Relaxed surfaces of ZnAs2Cl2 (R-3m)

Miller indices refer to the conventional cell with roughly a = 3.6 Å, c = 31.9 Å. A slab's termination, or an adsorbate's site, needn't be the most stable one. Unless it was free, the lattice is the bulk crystal's, which may come from another functional.

A (1 0 -1 13) slab (12 As, 12 Cl and 6 Zn atoms), relaxed in r2SCAN+rVV10:
30
Lattice="3.5549 0 0 -1.7774 17.1239 0 0 0 26.9892" pbc="T T F"
Cl 0 6.966 7.406
As 0 17.08 8.143
Zn 1.777 7.577 8.766
Cl 1.777 9.937 8.952
As 1.777 15.698 9.05
As 0 2.394 10.231
As 1.777 0.673 10.536
Cl 0 7.484 10.582
Zn 0 9.89 10.703
Cl 0 12.35 10.823
As 1.777 4.602 12.307
Cl 1.777 9.909 12.39
Zn 1.777 12.348 12.531
As 0 2.918 12.648
Cl 1.777 14.764 12.747
Cl 0 12.289 14.242
As 0 7.01 14.342
Zn 0 14.704 14.458
Cl 1.777 0.02 14.599
As 1.777 5.327 14.683
Cl 1.777 14.703 16.166
Zn 0 0.039 16.286
Cl 0 2.445 16.407
As 1.777 9.255 16.453
As 0 7.535 16.758
As 0 11.354 17.939
Cl 0 17.115 18.038
Zn 1.777 2.352 18.223
As 1.777 9.973 18.846
Cl 0 2.963 19.583

A (1 0 -1 13) slab (12 As, 12 Cl and 6 Zn atoms), relaxed in r2SCAN+rVV10:
30
Lattice="3.5549 0 0 -1.7774 17.1239 0 0 0 26.9892" pbc="T T F"
Cl 0 6.958 7.416
As 0 17.072 8.119
Zn 1.777 7.57 8.776
Cl 1.777 9.932 8.959
As 1.777 15.729 9.083
As 0 2.459 10.184
As 1.777 0.726 10.494
Cl 0 7.481 10.592
Zn 0 9.887 10.71
Cl 0 12.346 10.826
As 1.777 4.622 12.301
Cl 1.777 9.905 12.397
Zn 1.777 12.346 12.534
As 0 2.93 12.607
Cl 1.777 14.763 12.747
Cl 0 12.29 14.243
As 0 6.998 14.382
Zn 0 14.707 14.455
Cl 1.777 0.023 14.592
As 1.777 5.306 14.688
Cl 1.777 14.706 16.163
Zn 0 0.041 16.279
Cl 0 2.447 16.397
As 1.777 9.203 16.495
As 0 7.47 16.806
As 0 11.323 17.906
Cl 0 17.121 18.03
Zn 1.777 2.358 18.213
As 1.777 9.98 18.87
Cl 0 2.971 19.573

A (11-26) slab (14 As, 14 Cl and 7 Zn atoms), relaxed in r2SCAN+rVV10:
35
Lattice="6.1572 0 0 2.0524 11.309 0 0 0 24.9161" pbc="T T F"
Cl 3.856 7.506 6.863
As 3.502 1.817 7.319
Cl 6.387 9.698 7.33
Zn 2.048 8.485 7.672
As 4.475 3.99 7.779
As 5.679 2.021 8.565
Cl 7.068 6.744 8.77
Zn 5.126 8.249 8.828
As 2.38 3.238 8.947
Cl 3.17 9.629 9.4
Cl 4.045 6.547 10.42
As 3.038 1.612 10.699
Zn 2.045 7.837 10.811
As 5.18 2.712 10.895
Cl 6.199 9.126 10.989
Cl 7.146 6.059 12.12
As 6.276 0.938 12.218
Zn 5.131 7.398 12.458
As 1.933 2.549 12.698
Cl 3.116 8.737 12.796
Cl 4.063 5.67 13.927
As 3.03 0.775 14.021
Zn 2.06 6.959 14.106
As 5.172 1.875 14.217
Cl 6.217 8.249 14.496
Cl 7.092 5.167 15.517
As 5.83 0.249 15.969
Zn 5.136 6.546 16.088
Cl 3.194 8.052 16.146
As 2.531 1.466 16.351
As 5.787 10.806 17.137
Zn 2.056 6.311 17.244
As 4.707 1.67 17.597
Cl 3.875 5.098 17.586
Cl 6.406 7.29 18.053

A (11-20) slab (14 As, 14 Cl and 7 Zn atoms), relaxed in r2SCAN+rVV10:
35
Lattice="6.1572 0 0 2.0524 10.7357 0 0 0 24.6046" pbc="T T F"
Cl 4.341 1.153 6.85
Cl 3.869 9.583 6.85
As 6.711 4.255 7.189
As 1.499 6.481 7.189
Zn 0 0 7.39
As 2.682 4.76 8.439
As 5.528 5.976 8.439
Zn 3.079 0 8.623
Cl 1.114 1.418 8.901
Cl 7.096 9.318 8.901
Cl 4.131 1.343 10.515
Cl 4.078 9.393 10.515
Zn 0 0 10.62
As 6.112 4.811 10.563
As 2.098 5.925 10.563
Zn 3.079 0 12.302
Cl 1.047 1.391 12.302
As 3.191 4.535 12.302
As 5.019 6.2 12.302
Cl 7.163 9.345 12.302
Zn 0 0 13.985
As 6.112 4.811 14.042
As 2.098 5.925 14.042
Cl 4.131 1.343 14.09
Cl 4.078 9.393 14.09
Cl 1.114 1.418 15.703
Cl 7.096 9.318 15.703
Zn 3.079 0 15.982
As 2.682 4.76 16.165
As 5.528 5.976 16.165
Zn 0 0 17.215
As 6.711 4.255 17.416
As 1.499 6.481 17.416
Cl 4.341 1.153 17.755
Cl 3.869 9.583 17.755
